Relaxed structures: P63/mmc Pt2B(0001) on Pnma SrTa2O6(100)

12 cells of Pt2B(0001) on 2 of SrTa2O6(100), with [11-20] along [001]; the film is strained by +0.4% and −4.1% in the plane and +2.2% along its normal. The learned potential PET-MAD placed the film on the substrate, for up to three pairs of terminations. DFT then relaxed up to 6 Å on each side of the interface, with the rest of the substrate held and the rest of the film rigid, and the same atoms of each slab alone.

The interface (36 B, 96 O, 72 Pt, 16 Sr and 32 Ta atoms), relaxed in r2SCAN+rVV10:
252
Lattice="5.6083 0 0 0 15.2439 0 0 0 50.4" pbc="T T F"
O 3.246 0.171 6.63
O 3.256 3.652 6.633
O 3.246 7.793 6.63
O 3.256 11.274 6.633
Sr 4.843 1.908 7.023
Sr 4.843 9.53 7.023
O 1.987 5.719 8.077
O 1.987 13.341 8.077
Ta 2.438 3.85 8.223
Ta 2.435 7.589 8.221
Ta 2.438 11.472 8.223
Ta 2.435 15.211 8.221
O 0.524 0.361 8.602
O 2.75 1.909 8.587
O 0.526 3.454 8.602
O 0.524 7.983 8.602
O 2.75 9.531 8.587
O 0.526 11.076 8.602
O 3.594 4.256 9.695
O 3.592 7.184 9.695
O 3.594 11.878 9.695
O 3.592 14.806 9.695
Ta 5.375 0.01 10.359
Ta 5.375 3.795 10.36
O 0.252 5.718 10.353
Ta 5.375 7.631 10.359
Ta 5.375 11.416 10.36
O 0.252 13.34 10.353
O 4.867 1.907 10.53
O 4.867 9.529 10.53
Sr 2.585 5.718 11.56
Sr 2.585 13.34 11.56
O 1.221 0.266 11.658
O 1.223 3.549 11.658
O 1.221 7.888 11.658
O 1.223 11.17 11.658
O 4.384 4.075 12.195
O 4.384 7.357 12.195
O 4.384 11.697 12.195
O 4.384 14.98 12.195
Sr 3.018 1.905 12.365
Sr 3.018 9.527 12.365
O 0.789 5.716 13.359
O 0.789 13.338 13.359
O 5.426 1.905 13.546
Ta 0.212 3.841 13.498
Ta 0.212 7.592 13.498
O 5.426 9.527 13.546
Ta 0.212 11.463 13.498
Ta 0.212 15.214 13.498
O 2.023 0.383 14.271
O 2.023 3.428 14.271
O 2.023 8.005 14.271
O 2.023 11.05 14.271
O 4.827 4.194 15.091
O 4.827 7.239 15.091
O 4.827 11.816 15.091
O 4.827 14.861 15.091
O 2.621 5.716 15.815
O 2.621 13.338 15.815
Ta 3.016 0.03 15.864
Ta 3.016 3.781 15.864
Ta 3.016 7.652 15.864
Ta 3.016 11.403 15.864
O 3.594 1.905 16.003
O 3.594 9.527 16.003
Sr 0.214 5.716 16.997
Sr 0.214 13.338 16.997
O 1.58 0.264 17.166
O 1.58 3.547 17.166
O 1.58 7.886 17.166
O 1.58 11.169 17.166
O 4.028 4.075 17.697
O 4.028 7.357 17.697
O 4.028 11.697 17.697
O 4.028 14.98 17.697
Sr 5.394 1.905 17.867
Sr 5.394 9.527 17.867
O 2.015 5.716 18.861
O 2.015 13.338 18.861
O 2.987 1.905 19.048
Ta 2.592 3.841 19
Ta 2.592 7.592 19
O 2.987 9.527 19.048
Ta 2.592 11.463 19
Ta 2.592 15.214 19
O 0.781 0.383 19.773
O 0.781 3.428 19.773
O 0.781 8.005 19.773
O 0.781 11.05 19.773
O 3.586 4.194 20.593
O 3.586 7.239 20.593
O 3.586 11.816 20.593
O 3.586 14.861 20.593
O 0.183 5.716 21.318
O 0.183 13.338 21.318
Ta 5.396 0.03 21.366
Ta 5.396 3.781 21.366
Ta 5.396 7.652 21.366
Ta 5.396 11.403 21.366
O 4.819 1.905 21.505
O 4.819 9.527 21.505
Sr 2.59 5.716 22.499
Sr 2.59 13.338 22.499
O 1.224 0.264 22.669
O 1.224 3.547 22.669
O 1.224 7.886 22.669
O 1.224 11.169 22.669
O 4.375 4.081 23.2
O 4.378 7.351 23.198
O 4.388 11.707 23.22
O 4.387 14.969 23.219
Sr 3.013 1.926 23.341
Sr 3.014 9.507 23.343
O 0.785 5.713 24.402
O 0.801 13.338 24.401
O 5.443 1.9 24.508
Ta 0.174 3.844 24.52
Ta 0.178 7.588 24.519
O 5.446 9.531 24.51
Ta 0.218 11.448 24.499
Ta 0.218 15.227 24.498
O 2.073 0.39 25.237
O 2.072 11.045 25.245
O 2.029 3.466 25.283
O 2.041 7.959 25.265
O 4.817 4.138 26.095
O 4.821 7.287 26.091
O 4.964 11.735 26.171
O 4.966 14.94 26.17
Ta 3.082 0.098 26.786
Ta 3.083 11.332 26.795
O 2.91 13.338 26.787
Ta 2.936 3.7 26.908
Ta 2.933 7.727 26.9
O 3.647 1.925 27.022
O 3.644 9.504 27.02
O 2.869 5.712 27.058
Sr 0.325 5.714 27.671
Sr 0.504 13.34 27.722
O 1.546 3.532 28.101
O 1.522 7.898 28.057
O 1.921 0.173 28.203
O 1.921 11.259 28.214
Pt 1.125 3.196 30.225
Pt 1.101 8.268 30.209
Pt 2.371 0.601 30.269
Pt 5.168 0.634 30.333
Pt 3.914 3.196 30.297
Pt 3.893 8.245 30.265
Pt 2.359 10.843 30.27
Pt 5.165 10.779 30.322
Pt 2.487 5.729 30.421
Pt 3.854 13.311 30.391
Pt 5.247 5.729 30.519
Pt 1 13.344 30.62
B 2.511 2.274 31.642
B 5.308 2.317 31.657
B 2.5 7.4 31.704
B 5.282 7.455 31.695
B 0.981 9.868 31.661
B 3.802 9.901 31.67
B 3.838 15.008 31.709
B 3.873 4.778 31.831
B 1.094 4.855 31.797
B 5.182 12.386 31.847
B 0.962 15.04 31.814
B 2.45 12.462 31.86
Pt 2.434 0.634 33.108
Pt 1.095 3.165 33.077
Pt 1.08 8.214 33.13
Pt 2.413 10.748 33.083
Pt 5.235 0.657 33.219
Pt 3.886 3.133 33.177
Pt 2.507 5.718 33.248
Pt 3.876 8.23 33.163
Pt 5.23 10.725 33.199
Pt 3.825 13.362 33.228
Pt 5.302 5.707 33.266
Pt 1.005 13.326 33.323
Pt 2.448 2.333 35.604
Pt 5.252 2.333 35.604
Pt 1.046 4.873 35.604
Pt 3.85 4.873 35.604
Pt 2.448 7.414 35.604
Pt 5.252 7.414 35.604
Pt 1.046 9.954 35.604
Pt 3.85 9.954 35.604
Pt 2.448 12.495 35.604
Pt 5.252 12.495 35.604
Pt 1.046 15.036 35.604
Pt 3.85 15.036 35.604
B 2.448 0.678 37.025
B 5.252 0.678 37.025
B 1.046 3.219 37.025
B 3.85 3.219 37.025
B 2.448 5.76 37.025
B 5.252 5.76 37.025
B 1.046 8.3 37.025
B 3.85 8.3 37.025
B 2.448 10.841 37.025
B 5.252 10.841 37.025
B 1.046 13.382 37.025
B 3.85 13.382 37.025
Pt 2.448 2.332 38.444
Pt 5.252 2.332 38.444
Pt 1.046 4.872 38.444
Pt 3.85 4.872 38.444
Pt 2.448 7.413 38.444
Pt 5.252 7.413 38.444
Pt 1.046 9.954 38.444
Pt 3.85 9.954 38.444
Pt 2.448 12.494 38.444
Pt 5.252 12.494 38.444
Pt 1.046 15.035 38.444
Pt 3.85 15.035 38.444
Pt 2.451 0.707 40.856
Pt 5.255 0.707 40.856
Pt 1.049 3.248 40.856
Pt 3.853 3.248 40.856
Pt 2.451 5.788 40.856
Pt 5.255 5.788 40.856
Pt 1.049 8.329 40.856
Pt 3.853 8.329 40.856
Pt 2.451 10.87 40.856
Pt 5.255 10.87 40.856
Pt 1.049 13.41 40.856
Pt 3.853 13.41 40.856
B 2.453 2.365 42.335
B 5.257 2.365 42.335
B 1.051 4.905 42.335
B 3.855 4.905 42.335
B 2.453 7.446 42.335
B 5.257 7.446 42.335
B 1.051 9.986 42.335
B 3.855 9.986 42.335
B 2.453 12.527 42.335
B 5.257 12.527 42.335
B 1.051 15.068 42.335
B 3.855 15.068 42.335
Pt 2.452 0.706 43.721
Pt 5.256 0.706 43.721
Pt 1.05 3.247 43.721
Pt 3.854 3.247 43.721
Pt 2.452 5.788 43.721
Pt 5.256 5.788 43.721
Pt 1.05 8.328 43.721
Pt 3.854 8.328 43.721
Pt 2.452 10.869 43.721
Pt 5.256 10.869 43.721
Pt 1.05 13.41 43.721
Pt 3.854 13.41 43.721

The strained slab of P63/mmc Pt2B(0001) alone (36 B and 72 Pt atoms), relaxed in r2SCAN+rVV10:
108
Lattice="5.6083 0 0 0 15.2439 0 0 0 26.88" pbc="T T F"
Pt 2.498 0.616 6.736
Pt 5.302 0.616 6.736
Pt 1.097 3.157 6.736
Pt 3.901 3.157 6.736
Pt 2.5 5.698 6.736
Pt 5.304 5.698 6.736
Pt 1.099 8.238 6.736
Pt 3.903 8.239 6.736
Pt 2.5 10.779 6.736
Pt 5.305 10.779 6.736
Pt 1.097 13.32 6.736
Pt 3.901 13.319 6.736
B 2.497 2.272 8.134
B 5.301 2.273 8.133
B 1.095 4.813 8.134
B 3.899 4.813 8.134
B 2.498 7.354 8.134
B 5.301 7.354 8.134
B 1.095 9.895 8.134
B 3.9 9.895 8.134
B 2.497 12.435 8.134
B 5.302 12.435 8.134
B 1.095 14.976 8.134
B 3.899 14.976 8.134
Pt 2.496 0.605 9.606
Pt 5.3 0.605 9.605
Pt 1.092 3.146 9.605
Pt 3.897 3.146 9.606
Pt 2.493 5.686 9.606
Pt 5.297 5.687 9.606
Pt 1.09 8.227 9.606
Pt 3.894 8.227 9.606
Pt 2.494 10.768 9.605
Pt 5.298 10.768 9.606
Pt 1.093 13.308 9.606
Pt 3.897 13.309 9.606
Pt 2.497 2.234 12.021
Pt 5.301 2.234 12.021
Pt 1.095 4.775 12.021
Pt 3.899 4.775 12.021
Pt 2.497 7.316 12.021
Pt 5.301 7.316 12.021
Pt 1.095 9.856 12.021
Pt 3.899 9.856 12.021
Pt 2.497 12.397 12.021
Pt 5.301 12.397 12.021
Pt 1.095 14.937 12.021
Pt 3.899 14.937 12.021
B 2.497 0.58 13.441
B 5.301 0.58 13.441
B 1.094 3.121 13.441
B 3.899 3.121 13.441
B 2.497 5.662 13.441
B 5.301 5.662 13.441
B 1.094 8.202 13.441
B 3.899 8.202 13.441
B 2.497 10.743 13.441
B 5.301 10.743 13.441
B 1.094 13.283 13.441
B 3.899 13.283 13.441
Pt 2.497 2.233 14.861
Pt 5.301 2.233 14.861
Pt 1.095 4.774 14.861
Pt 3.899 4.774 14.861
Pt 2.497 7.315 14.861
Pt 5.301 7.315 14.861
Pt 1.095 9.855 14.861
Pt 3.899 9.855 14.861
Pt 2.497 12.396 14.861
Pt 5.301 12.396 14.861
Pt 1.095 14.937 14.861
Pt 3.899 14.937 14.861
Pt 2.5 0.609 17.273
Pt 5.304 0.609 17.273
Pt 1.098 3.149 17.273
Pt 3.902 3.149 17.273
Pt 2.5 5.69 17.273
Pt 5.304 5.69 17.273
Pt 1.098 8.231 17.273
Pt 3.902 8.231 17.273
Pt 2.5 10.771 17.273
Pt 5.304 10.771 17.273
Pt 1.098 13.312 17.273
Pt 3.902 13.312 17.273
B 2.502 2.266 18.752
B 5.306 2.266 18.752
B 1.099 4.807 18.752
B 3.904 4.807 18.752
B 2.502 7.348 18.752
B 5.306 7.348 18.752
B 1.099 9.888 18.752
B 3.904 9.888 18.752
B 2.502 12.429 18.752
B 5.306 12.429 18.752
B 1.099 14.97 18.752
B 3.904 14.97 18.752
Pt 2.501 0.608 20.137
Pt 5.305 0.608 20.137
Pt 1.098 3.149 20.137
Pt 3.902 3.149 20.137
Pt 2.501 5.689 20.137
Pt 5.305 5.689 20.137
Pt 1.098 8.23 20.137
Pt 3.902 8.23 20.137
Pt 2.501 10.771 20.137
Pt 5.305 10.771 20.137
Pt 1.098 13.311 20.137
Pt 3.902 13.311 20.137
